Relaxed structures from a DFT study of interstitial F next to interstitial F in Si (Fd-3m)

They can include metastable forms and reference structures, such as a clean host or a free molecule. Learned potentials proposed many of the starting structures, and made any amorphous part.

A periodic cell (F2Si256), relaxed in DD-r2SCAN (8.5% exact exchange):
258
Lattice="-10.8755 10.8755 10.8755 10.8755 -10.8755 10.8755 10.8755 10.8755 -10.8755" pbc="T T T"
Si 10.87 8.159 -8.158
Si 8.156 10.871 -8.154
Si 9.514 6.801 -6.798
Si 14.93 6.79 -6.787
Si 6.799 9.515 -6.787
Si 12.222 9.515 -6.789
Si 9.512 12.231 -6.797
Si 5.437 5.437 -5.434
Si 8.154 8.15 -5.428
Si 13.572 8.156 -5.422
Si 5.44 10.878 -5.431
Si 10.864 10.873 -5.429
Si 8.154 13.59 -5.441
Si 4.079 4.076 -4.075
Si 14.954 4.079 -4.079
Si 6.798 6.785 -4.067
Si 12.221 6.792 -4.07
Si 4.082 9.516 -4.074
Si 9.508 9.512 -4.068
Si 6.796 12.241 -4.07
Si 8.154 5.415 -2.707
Si 13.593 5.438 -2.718
Si 10.861 8.149 -2.705
Si 5.439 8.152 -2.715
Si 2.722 10.875 -2.715
Si 8.152 10.877 -2.712
Si 5.439 13.607 -2.711
Si 2.722 16.315 -2.718
Si 12.238 4.073 -1.363
Si 4.085 6.785 -1.357
Si 9.509 6.78 -1.351
Si 1.365 9.514 -1.356
Si 6.797 9.513 -1.355
Si 4.081 12.24 -1.358
Si 1.362 14.955 -1.359
Si 6.814 4.034 -1.341
Si 14.945 6.792 -1.346
Si 12.187 9.508 -1.312
Si 9.505 12.241 -1.35
Si 2.715 2.714 -0.003
Si 8.17 2.651 0.025
Si 13.617 2.726 -0.01
Si 19.033 2.716 0.001
Si 0 5.436 0.001
Si 5.446 5.414 0
Si 10.87 5.416 0.005
Si 8.154 8.148 0.003
Si 13.58 8.149 0.014
Si 2.726 8.151 0
Si 0.009 10.877 0.003
Si 5.441 10.879 0
Si 10.849 10.882 0.026
Si 2.729 13.607 0.002
Si -0.002 16.312 0
Si 2.71 19.033 0.001
Si 12.266 1.338 1.312
Si 4.058 -1.363 1.375
Si 20.391 -1.355 1.357
Si 1.351 1.358 1.355
Si 6.728 1.356 1.409
Si 17.677 1.357 1.362
Si 9.512 4.046 1.363
Si 4.057 4.084 1.362
Si 14.964 4.08 1.359
Si 1.355 6.802 1.358
Si 6.8 6.781 1.357
Si 12.226 6.78 1.366
Si -1.357 9.521 1.36
Si 4.085 9.514 1.356
Si 9.507 9.509 1.368
Si 1.368 12.242 1.358
Si 6.799 12.244 1.358
Si -1.359 14.953 1.362
Si 4.089 14.976 1.358
Si 1.353 17.672 1.359
F 9.347 0.142 1.528
F 8.325 -1.501 2.55
Si 16.32 -2.718 2.724
Si 2.7 0.003 2.728
Si 13.613 0.003 2.704
Si -0.007 2.714 2.715
Si 5.388 2.735 2.749
Si 10.85 2.651 2.705
Si 16.318 2.719 2.719
Si 2.707 5.443 2.717
Si 8.156 5.418 2.719
Si 13.582 5.415 2.721
Si 10.872 8.148 2.721
Si -0.001 8.161 2.716
Si 5.446 8.15 2.709
Si 2.728 10.879 2.712
Si 8.164 10.882 2.711
Si -0.001 13.591 2.717
Si 5.445 13.611 2.713
Si -2.717 16.314 2.72
Si 2.707 16.311 2.72
Si 5.405 -2.697 2.767
Si 7.829 0.061 3.046
Si 14.956 -4.074 4.082
Si 9.501 -4.01 4.054
Si 12.246 -1.344 4.067
Si 4.025 1.373 4.109
Si 9.466 1.356 4.147
Si 14.961 1.358 4.078
Si 12.216 4.034 4.061
Si -4.078 4.08 4.079
Si 1.343 4.081 4.071
Si 6.786 4.076 4.089
Si -1.364 6.802 4.072
Si 4.084 6.793 4.066
Si 9.518 6.781 4.075
Si 14.942 6.785 4.077
Si 1.367 9.519 4.068
Si 6.823 9.51 4.052
Si 12.23 9.513 4.079
Si -1.362 12.233 4.074
Si 4.091 12.243 4.065
Si -4.08 14.955 4.078
Si 1.354 14.952 4.075
Si 6.529 -1.339 4.346
Si 5.433 -5.432 5.442
Si 10.858 -5.393 5.42
Si 13.594 -2.709 5.437
Si 10.863 -0.016 5.45
Si 13.592 2.709 5.436
Si -0.009 5.435 5.422
Si 5.433 5.44 5.442
Si 10.875 5.414 5.429
Si 16.309 5.437 5.438
Si -2.724 8.158 5.431
Si 2.735 8.158 5.416
Si 8.166 8.15 5.429
Si 13.59 8.152 5.436
Si 0.007 10.877 5.425
Si 5.484 10.884 5.391
Si -2.72 13.595 5.433
Si 2.727 13.599 5.425
Si -0.004 16.315 5.433
Si 8.108 -2.697 5.47
Si 2.682 2.736 5.455
Si 8.126 2.735 5.487
Si 5.253 0.06 5.622
Si 4.151 9.51 6.725
Si 9.518 -6.775 6.786
Si 6.787 -4.086 6.821
Si 12.233 -4.068 6.795
Si 9.5 -1.363 6.817
Si 12.233 1.35 6.797
Si 1.337 1.358 6.814
Si -1.362 4.073 6.786
Si 4.074 4.077 6.801
Si 9.513 4.084 6.818
Si 14.95 4.076 6.796
Si -4.082 6.802 6.794
Si 1.376 6.781 6.761
Si 6.809 6.793 6.791
Si 12.232 6.785 6.79
Si -1.352 9.513 6.779
Si 9.519 9.514 6.79
Si -4.078 12.234 6.79
Si 1.374 12.236 6.776
Si 6.81 12.243 6.784
Si -1.359 14.956 6.786
Si 3.969 -1.371 6.906
Si 6.766 1.373 6.85
Si 2.827 10.887 8.048
Si 10.873 -8.144 8.146
Si -2.717 5.432 8.137
Si 0.03 8.143 8.104
Si 5.459 8.158 8.14
Si 10.875 8.151 8.149
Si -2.704 10.879 8.137
Si 8.163 10.879 8.147
Si 0.009 13.602 8.133
Si 5.451 13.599 8.149
Si 8.155 -5.44 8.168
Si 13.593 -5.436 8.153
Si 5.422 -2.72 8.178
Si 10.874 -2.718 8.165
Si 2.645 0.006 8.23
Si 8.147 0.003 8.175
Si -0.013 2.723 8.163
Si 5.42 2.735 8.193
Si 10.878 2.714 8.16
Si 2.722 5.439 8.153
Si 8.158 5.443 8.168
Si -5.437 8.166 8.157
Si -5.437 13.584 8.159
Si 1.543 9.456 9.332
Si 6.8 -6.799 9.521
Si 12.234 -6.796 9.513
Si 9.516 -4.079 9.522
Si 6.789 -1.361 9.529
Si 4.061 1.358 9.538
Si 9.52 1.358 9.524
Si -4.079 4.102 9.525
Si 1.362 4.076 9.513
Si 6.805 4.081 9.532
Si -6.796 6.807 9.518
Si -1.33 6.781 9.467
Si 4.114 6.781 9.499
Si 9.517 6.802 9.52
Si -4.067 9.532 9.504
Si 6.807 9.519 9.508
Si 12.231 9.514 9.51
Si -6.798 12.225 9.517
Si -1.312 12.213 9.484
Si 4.099 12.236 9.501
Si 0.267 10.855 10.608
Si 2.771 8.143 10.845
Si -2.67 8.16 10.807
Si 5.442 -5.436 10.879
Si 8.158 -2.717 10.88
Si 5.429 -0.003 10.886
Si -2.722 2.735 10.879
Si 2.712 2.723 10.889
Si 8.16 2.714 10.882
Si 0.01 5.44 10.865
Si 5.453 5.435 10.884
Si -5.42 5.482 10.893
Si 8.159 8.161 10.876
Si -5.45 10.86 10.888
Si 5.45 10.877 10.868
Si -1.033 9.455 11.908
Si 9.513 -6.798 12.234
Si 6.797 -4.075 12.237
Si 4.067 -1.363 12.242
Si 1.349 1.366 12.245
Si 6.796 1.355 12.238
Si -1.36 4.098 12.235
Si 4.089 4.073 12.237
Si 1.408 6.781 12.205
Si 6.803 6.802 12.24
Si -4.054 6.866 12.25
Si 4.096 9.513 12.227
Si 0.068 8.16 13.545
Si 8.155 -5.437 13.593
Si 5.427 -2.726 13.596
Si 2.711 0.002 13.598
Si 8.153 -0.004 13.595
Si -0.004 2.735 13.597
Si 5.441 2.714 13.597
Si 2.739 5.432 13.593
Si -2.716 5.47 13.591
Si -4.074 4.1 14.949
Si 6.787 -1.361 14.951
Si -1.358 1.368 14.951
Si 4.07 1.365 14.954
Si 1.35 4.102 14.954
Si -0.001 0.004 16.309
Si 5.431 0.002 16.31
Si -2.713 2.736 16.306
Si 2.711 2.731 16.311
Si 4.074 -1.359 17.669
Si 1.357 1.364 17.669
Si 2.714 0 19.028
Si -1.358 1.367 20.382
Si -0.004 0.001 21.742

A periodic cell (F2Si256, charge +2), relaxed in r2SCAN:
258
Lattice="-10.8885 10.8885 10.8885 10.8885 -10.8885 10.8885 10.8885 10.8885 -10.8885" pbc="T T T"
Si 9.347 12.359 -6.954
Si 9.529 6.802 -6.788
Si 13.723 8.042 -5.442
Si 8.154 8.179 -5.449
Si 8.094 13.665 -5.433
Si 10.405 11.254 -5.269
Si 4.085 4.088 -4.083
Si 9.523 4.08 -4.08
Si 6.802 6.81 -4.08
Si 12.251 6.79 -4.094
Si 6.767 12.263 -4.077
Si 9.431 9.546 -4.002
Si 5.447 2.73 -2.724
Si 10.884 2.722 -2.719
Si 2.723 5.445 -2.722
Si 13.613 5.437 -2.718
Si 8.169 5.45 -2.726
Si 5.437 8.167 -2.719
Si 10.915 8.188 -2.735
Si 8.088 10.92 -2.663
Si 5.423 13.625 -2.712
Si 9.522 1.364 -1.356
Si 1.363 4.082 -1.364
Si 6.806 4.089 -1.361
Si 12.244 4.082 -1.361
Si 17.695 4.075 -1.368
Si 4.079 6.803 -1.358
Si 9.531 6.821 -1.376
Si 4.073 12.247 -1.359
Si 6.802 14.972 -1.358
Si 4.088 17.685 -1.374
Si 14.983 6.776 -1.347
Si 12.257 9.439 -1.252
Si 6.765 9.522 -1.323
Si 9.503 12.247 -1.326
Si 10.885 0.005 0.001
Si 2.726 2.723 -0.003
Si 8.16 2.727 0.004
Si 13.605 2.721 -0.002
Si 19.051 2.715 -0.012
Si 5.445 5.444 0.001
Si 10.885 5.449 -0.006
Si 16.342 5.423 0.011
Si 2.721 8.18 -0.011
Si 8.167 8.169 -0.001
Si -0.001 10.892 0
Si 5.421 10.896 0.022
Si 2.716 13.607 -0.002
Si 8.154 13.62 0.028
Si 13.64 8.095 0.073
Si 1.354 1.35 1.342
Si 17.651 1.367 1.318
Si 1.354 6.829 1.34
Si 1.381 17.665 1.331
Si 9.528 -1.356 1.364
Si 14.964 -1.355 1.36
Si 6.8 1.364 1.368
Si 12.245 1.364 1.361
Si 4.08 4.082 1.363
Si 9.522 4.089 1.358
Si 14.963 4.076 1.364
Si 6.805 6.804 1.361
Si 12.239 6.767 1.399
Si -1.358 9.533 1.364
Si 4.069 9.528 1.373
Si 9.526 9.523 1.365
Si 6.798 12.244 1.374
Si 1.357 12.25 1.362
Si -1.365 14.976 1.363
Si 4.09 14.956 1.351
Si 2.81 -0.007 2.614
Si 10.886 -2.705 2.738
Si 8.167 0.005 2.722
Si 13.603 0.003 2.722
Si 18.978 -0.022 2.657
Si 0.002 2.746 2.688
Si 5.429 2.719 2.738
Si 10.885 2.727 2.718
Si 16.32 2.717 2.72
Si 8.16 5.443 2.723
Si 13.609 5.422 2.744
Si 2.727 5.484 2.685
Si 0.002 8.176 2.721
Si 5.446 8.17 2.72
Si 10.885 8.162 2.729
Si -2.717 10.889 2.729
Si 2.715 10.892 2.727
Si 8.167 10.886 2.726
Si -0.005 13.61 2.719
Si 5.443 13.605 2.729
Si -2.726 16.339 2.724
Si 2.73 16.308 2.713
Si -0.018 19.009 2.68
Si 1.674 -1.638 3.82
Si 1.329 4.161 4.025
Si 9.532 -4.081 4.087
Si 14.967 -4.084 4.085
Si 6.812 -1.364 4.08
Si 12.248 -1.351 4.093
Si 17.669 -1.359 4.081
Si 4.061 1.334 4.097
Si 9.527 1.365 4.081
Si 14.96 1.362 4.083
Si 6.799 4.081 4.088
Si 12.242 4.072 4.095
Si 17.649 4.121 4.071
Si -1.375 6.826 4.074
Si 4.082 6.813 4.081
Si 9.52 6.802 4.086
Si 14.956 6.814 4.085
Si -4.084 9.536 4.088
Si 1.359 9.532 4.085
Si 6.804 9.526 4.084
Si 12.246 9.524 4.087
Si 4.08 12.247 4.087
Si 9.536 12.237 4.085
Si -1.361 12.253 4.085
Si 6.833 14.941 4.079
Si -4.083 14.977 4.087
Si 1.362 14.963 4.079
F 0.891 -0.534 4.963
Si 10.891 -5.443 5.447
Si 16.331 -5.439 5.443
Si 8.173 -2.723 5.448
Si 13.607 -2.722 5.444
Si 10.886 0.008 5.447
Si 16.315 0.001 5.445
Si 8.169 2.726 5.442
Si 2.703 2.819 5.365
Si 5.44 5.447 5.442
Si 10.884 5.444 5.445
Si -0.014 5.482 5.439
Si -2.727 8.179 5.446
Si 2.724 8.174 5.441
Si 8.162 8.164 5.445
Si 13.603 8.171 5.449
Si -5.445 10.894 5.446
Si -0.001 10.892 5.441
Si 5.444 10.888 5.443
Si 10.891 10.883 5.448
Si -2.724 13.612 5.443
Si 2.719 13.607 5.446
Si 8.183 13.592 5.448
Si 0 16.318 5.442
Si 5.459 -0.002 5.456
Si 13.604 2.717 5.45
Si 16.307 5.465 5.451
Si 5.49 16.283 5.45
Si 0.994 1.845 6.631
Si 6.855 -4.129 6.8
Si 12.25 -4.083 6.807
Si 4.207 -1.474 6.804
Si 9.531 -1.358 6.804
Si 14.963 -1.364 6.809
Si 6.82 1.36 6.808
Si 12.246 1.362 6.81
Si 4.07 4.095 6.811
Si 9.525 4.085 6.807
Si 14.958 4.088 6.804
Si -1.416 4.155 6.795
Si -4.104 6.831 6.799
Si 1.36 6.823 6.805
Si 6.8 6.806 6.807
Si 12.243 6.806 6.804
Si -1.357 9.534 6.8
Si 4.083 9.531 6.806
Si 9.524 9.525 6.804
Si 6.804 12.246 6.803
Si -4.084 12.254 6.805
Si 1.352 12.251 6.804
Si 4.083 14.965 6.803
F 1.895 0.47 7.288
Si 5.447 2.72 8.15
Si 8.196 -5.473 8.171
Si 5.525 -2.804 8.201
Si 10.891 -2.719 8.163
Si 8.175 -0.002 8.171
Si 13.605 0.002 8.165
Si 10.885 2.722 8.165
Si 8.161 5.443 8.164
Si 13.602 5.445 8.163
Si -2.761 5.488 8.18
Si 2.72 5.468 8.169
Si -5.453 8.181 8.165
Si -0.001 8.177 8.167
Si 5.444 8.171 8.166
Si 10.883 8.164 8.163
Si -8.164 10.892 8.163
Si -2.711 10.896 8.155
Si 2.711 10.889 8.158
Si 8.164 10.886 8.162
Si 5.442 13.605 8.164
Si -0.11 2.902 8.316
Si 2.999 -0.313 8.43
Si 9.533 -4.082 9.521
Si 6.829 -1.369 9.538
Si 12.245 -1.354 9.523
Si 9.528 1.366 9.531
Si 6.798 4.086 9.526
Si 12.249 4.077 9.522
Si -1.357 6.817 9.53
Si 4.086 6.819 9.533
Si 9.524 6.804 9.524
Si -4.061 9.528 9.506
Si 1.358 9.534 9.529
Si 6.804 9.531 9.526
Si 9.526 12.248 9.516
Si -6.801 12.252 9.522
Si 4.065 12.252 9.512
Si 4.129 1.379 9.571
Si 1.382 4.159 9.593
Si 10.893 -5.437 10.877
Si 8.181 -2.729 10.899
Si 0.01 0.006 10.908
Si 5.473 -0.021 10.919
Si 2.713 2.721 10.906
Si 8.162 2.725 10.887
Si -5.444 5.444 10.89
Si 5.441 5.447 10.887
Si 10.882 5.431 10.874
Si -0.006 5.486 10.932
Si -8.16 8.158 10.866
Si -2.715 8.174 10.887
Si 2.716 8.173 10.891
Si 8.162 8.162 10.885
Si -5.406 10.899 10.852
Si 5.416 10.886 10.863
Si 10.888 10.884 10.868
Si 9.517 -6.793 12.223
Si 6.805 -4.083 12.249
Si -4.063 6.795 12.239
Si -6.735 9.498 12.178
Si 9.528 9.536 12.233
Si 4.091 -1.368 12.273
Si 1.365 1.361 12.271
Si 6.818 1.367 12.265
Si -1.355 4.086 12.263
Si 4.087 4.087 12.254
Si 1.363 6.833 12.276
Si 6.802 6.808 12.251
Si 8.165 -5.441 13.608
Si 5.453 -2.728 13.625
Si 2.726 -0.003 13.623
Si 0.001 2.724 13.623
Si 5.445 2.725 13.615
Si -2.715 5.442 13.618
Si 2.719 5.445 13.613
Si -5.415 8.155 13.597
Si 5.431 8.163 13.606
Si -6.724 6.724 14.938
Si 4.085 1.366 14.976
Si 1.363 4.086 14.977
Si 2.724 2.725 16.335
Si 4.079 -1.354 17.69
Si 1.366 1.358 17.691
Si -1.343 4.066 17.691
Si 0.012 2.714 19.054
Si 1.364 -1.366 20.404

A periodic cell (F2Si256), relaxed in r2SCAN:
258
Lattice="-10.8885 10.8885 10.8885 10.8885 -10.8885 10.8885 10.8885 10.8885 -10.8885" pbc="T T T"
Si 10.883 8.169 -8.168
Si 8.166 10.884 -8.163
Si 9.525 6.809 -6.806
Si 14.947 6.798 -6.795
Si 6.808 9.526 -6.796
Si 12.236 9.526 -6.797
Si 9.524 12.245 -6.805
Si 5.443 5.443 -5.441
Si 8.164 8.159 -5.434
Si 13.589 8.166 -5.429
Si 5.447 10.891 -5.438
Si 10.877 10.886 -5.436
Si 8.164 13.606 -5.448
Si 4.084 4.081 -4.079
Si 14.972 4.083 -4.084
Si 6.806 6.793 -4.072
Si 12.235 6.8 -4.075
Si 4.086 9.527 -4.079
Si 9.52 9.524 -4.073
Si 6.804 12.255 -4.075
Si 8.164 5.422 -2.71
Si 13.609 5.444 -2.721
Si 5.445 8.161 -2.718
Si 10.874 8.159 -2.709
Si 2.725 10.888 -2.718
Si 8.162 10.89 -2.715
Si 5.446 13.623 -2.714
Si 2.725 16.335 -2.721
Si 12.253 4.078 -1.365
Si 4.09 6.793 -1.359
Si 9.521 6.788 -1.353
Si 1.367 9.525 -1.358
Si 6.805 9.524 -1.357
Si 4.086 12.255 -1.359
Si 9.517 12.256 -1.351
Si 1.364 14.973 -1.361
Si 6.822 4.039 -1.343
Si 14.963 6.8 -1.347
Si 12.202 9.519 -1.314
Si 2.718 2.717 -0.003
Si 8.18 2.654 0.025
Si 13.634 2.73 -0.01
Si 19.056 2.719 0.001
Si 0 5.443 0.001
Si 5.452 5.421 0
Si 10.883 5.423 0.005
Si 2.729 8.161 0
Si 8.164 8.158 0.003
Si 13.597 8.159 0.014
Si 0.009 10.89 0.003
Si 5.448 10.892 0
Si 10.862 10.895 0.026
Si 2.732 13.623 0.002
Si -0.002 16.331 0
Si 2.714 19.056 0.001
Si 12.281 1.34 1.313
Si 4.063 -1.365 1.376
Si 20.415 -1.357 1.358
Si 1.353 1.36 1.357
Si 6.736 1.359 1.411
Si 17.698 1.359 1.363
Si 4.062 4.089 1.363
Si 9.523 4.051 1.365
Si 14.982 4.085 1.361
Si 1.356 6.81 1.359
Si 6.808 6.789 1.359
Si 12.241 6.788 1.367
Si -1.359 9.532 1.361
Si 4.09 9.526 1.358
Si 9.518 9.521 1.37
Si 1.37 12.257 1.36
Si 6.807 12.258 1.359
Si -1.36 14.971 1.363
Si 4.094 14.994 1.359
Si 1.355 17.694 1.361
F 9.359 0.144 1.529
F 8.334 -1.505 2.554
Si 16.339 -2.721 2.727
Si 2.703 0.003 2.731
Si 13.629 0.004 2.707
Si -0.007 2.717 2.718
Si 10.863 2.654 2.708
Si 16.337 2.722 2.723
Si 2.71 5.449 2.72
Si 8.166 5.424 2.722
Si 13.598 5.422 2.724
Si -0.001 8.171 2.719
Si 5.453 8.16 2.712
Si 10.885 8.158 2.724
Si 2.732 10.892 2.715
Si 8.174 10.895 2.714
Si -0.001 13.607 2.721
Si 5.451 13.628 2.716
Si -2.721 16.333 2.724
Si 2.71 16.33 2.723
Si 5.411 -2.701 2.77
Si 5.395 2.738 2.752
Si 7.837 0.063 3.051
Si 14.974 -4.078 4.087
Si 9.512 -4.015 4.059
Si 12.261 -1.345 4.071
Si 4.03 1.375 4.114
Si 14.979 1.36 4.083
Si 12.231 4.039 4.066
Si -4.083 4.085 4.084
Si 1.345 4.086 4.075
Si 6.794 4.081 4.094
Si -1.366 6.81 4.077
Si 4.089 6.801 4.071
Si 9.529 6.789 4.08
Si 14.96 6.793 4.082
Si 1.369 9.53 4.073
Si 6.831 9.521 4.057
Si 12.245 9.524 4.083
Si -1.364 12.247 4.079
Si 4.096 12.257 4.07
Si -4.084 14.973 4.082
Si 1.356 14.969 4.08
Si 9.477 1.359 4.152
Si 6.536 -1.341 4.352
Si 5.44 -5.439 5.448
Si 10.871 -5.4 5.426
Si 13.61 -2.712 5.443
Si 13.608 2.712 5.443
Si -0.009 5.442 5.429
Si 5.44 5.447 5.448
Si 10.888 5.421 5.436
Si 16.329 5.443 5.445
Si -2.727 8.168 5.437
Si 2.738 8.167 5.422
Si 8.176 8.16 5.435
Si 13.606 8.161 5.443
Si 0.007 10.89 5.432
Si 5.491 10.897 5.397
Si -2.723 13.611 5.439
Si 2.73 13.616 5.431
Si -0.004 16.335 5.44
Si 8.118 -2.701 5.477
Si 10.876 -0.016 5.456
Si 2.685 2.739 5.462
Si 8.136 2.738 5.493
Si 5.259 0.061 5.629
Si 4.156 9.522 6.732
Si 9.529 -6.783 6.794
Si 6.795 -4.091 6.829
Si 12.247 -4.073 6.804
Si 9.512 -1.365 6.825
Si 1.338 1.36 6.822
Si 12.248 1.351 6.805
Si -1.364 4.078 6.794
Si 4.079 4.082 6.809
Si 9.525 4.089 6.826
Si 14.967 4.081 6.804
Si -4.087 6.81 6.802
Si 1.378 6.789 6.769
Si 6.817 6.801 6.799
Si 12.247 6.793 6.798
Si -1.353 9.525 6.787
Si 9.53 9.526 6.799
Si -4.083 12.249 6.798
Si 1.376 12.25 6.784
Si 6.818 12.257 6.792
Si -1.361 14.974 6.794
Si 3.974 -1.373 6.914
Si 6.774 1.375 6.859
Si -2.721 5.438 8.146
Si 0.03 8.152 8.113
Si -2.708 10.892 8.147
Si 2.83 10.9 8.058
Si 0.009 13.618 8.143
Si 10.886 -8.154 8.156
Si 8.165 -5.446 8.178
Si 13.609 -5.442 8.163
Si 5.428 -2.723 8.188
Si 10.887 -2.721 8.174
Si 2.648 0.006 8.24
Si 8.157 0.003 8.185
Si -0.013 2.726 8.173
Si 5.426 2.739 8.203
Si 10.891 2.717 8.17
Si 2.725 5.445 8.163
Si 8.168 5.449 8.178
Si -5.444 8.176 8.167
Si 5.466 8.167 8.15
Si 10.888 8.161 8.159
Si 8.173 10.892 8.156
Si -5.443 13.6 8.169
Si 5.457 13.615 8.158
Si 1.545 9.467 9.343
Si 6.808 -6.807 9.532
Si 12.249 -6.804 9.524
Si 9.527 -4.083 9.533
Si 6.797 -1.362 9.54
Si 4.066 1.36 9.55
Si 9.531 1.36 9.535
Si -4.084 4.106 9.536
Si 1.364 4.081 9.524
Si 6.813 4.086 9.544
Si -6.804 6.815 9.529
Si -1.332 6.789 9.479
Si 4.119 6.789 9.51
Si 9.529 6.81 9.532
Si -4.072 9.543 9.516
Si 6.815 9.53 9.519
Si 12.246 9.525 9.521
Si -6.806 12.24 9.529
Si -1.314 12.228 9.495
Si 4.104 12.25 9.512
Si 0.268 10.869 10.62
Si -2.673 8.169 10.82
Si 5.448 -5.442 10.892
Si 8.168 -2.72 10.893
Si 5.435 -0.003 10.899
Si -2.725 2.738 10.892
Si 2.715 2.726 10.902
Si 8.17 2.717 10.895
Si 0.01 5.446 10.878
Si 5.459 5.442 10.897
Si -5.427 5.489 10.906
Si 2.775 8.152 10.858
Si 8.169 8.171 10.889
Si -5.457 10.873 10.901
Si 5.456 10.89 10.881
Si -1.033 9.464 11.921
Si 9.525 -6.806 12.249
Si -1.362 4.103 12.25
Si 1.409 6.789 12.22
Si 4.101 9.525 12.241
Si 6.805 -4.08 12.251
Si 4.072 -1.365 12.257
Si 1.351 1.367 12.26
Si 6.805 1.357 12.253
Si 4.094 4.078 12.252
Si 6.811 6.81 12.254
Si -4.059 6.873 12.264
Si 8.164 -5.444 13.609
Si 5.434 -2.729 13.612
Si 2.714 0.002 13.615
Si 8.163 -0.005 13.611
Si -0.004 2.738 13.613
Si 5.448 2.718 13.613
Si 2.742 5.438 13.609
Si -2.719 5.477 13.607
Si 0.068 8.169 13.561
Si 6.795 -1.362 14.969
Si -1.36 1.37 14.969
Si 4.075 1.367 14.972
Si -4.079 4.104 14.967
Si 1.352 4.106 14.972
Si -0.001 0.003 16.329
Si 5.437 0.002 16.33
Si -2.717 2.739 16.325
Si 2.714 2.734 16.331
Si 4.079 -1.361 17.69
Si 1.359 1.366 17.69
Si 2.718 0 19.051
Si -1.36 1.368 20.407
Si -0.004 0.001 21.768
